Relaxed surfaces of GeNb2Te2Se2 (P21/c)

Miller indices refer to the conventional cell with roughly a = 7.3 Å, b = 7.7 Å, c = 6.3 Å, beta = 106.6°. A slab's termination, or an adsorbate's site, needn't be the most stable one. Unless it was free, the lattice is the bulk crystal's, which may come from another functional.

A (100) slab (4 Ge, 8 Nb, 8 Se and 8 Te atoms), relaxed in r2SCAN+rVV10:
28
Lattice="6.3123 0 0 0 7.8097 0 0 0 25.7754" pbc="T T F"
Te 2.721 0.857 7.368
Te 5.878 3.048 7.368
Se 3.196 4.809 7.658
Se 0.04 6.905 7.658
Ge 4.527 -0.001 9.314
Nb 0.699 1.248 9.292
Nb 3.855 2.657 9.292
Ge 1.371 3.905 9.314
Nb 5.199 5.152 9.345
Nb 2.043 6.563 9.345
Se 2.708 0.903 10.98
Se 5.864 3.002 10.98
Te 3.169 4.77 11.264
Te 0.013 6.944 11.264
Te 0.991 0.866 14.512
Te 4.147 3.039 14.512
Se 1.452 4.808 14.795
Se 4.608 6.907 14.795
Nb 5.273 1.247 16.431
Nb 2.117 2.658 16.431
Ge 2.789 0.001 16.462
Ge 5.945 3.904 16.462
Nb 3.462 5.153 16.483
Nb 0.305 6.562 16.483
Se 0.964 0.904 18.118
Se 4.12 3 18.118
Te 1.439 4.762 18.407
Te 4.595 6.952 18.407
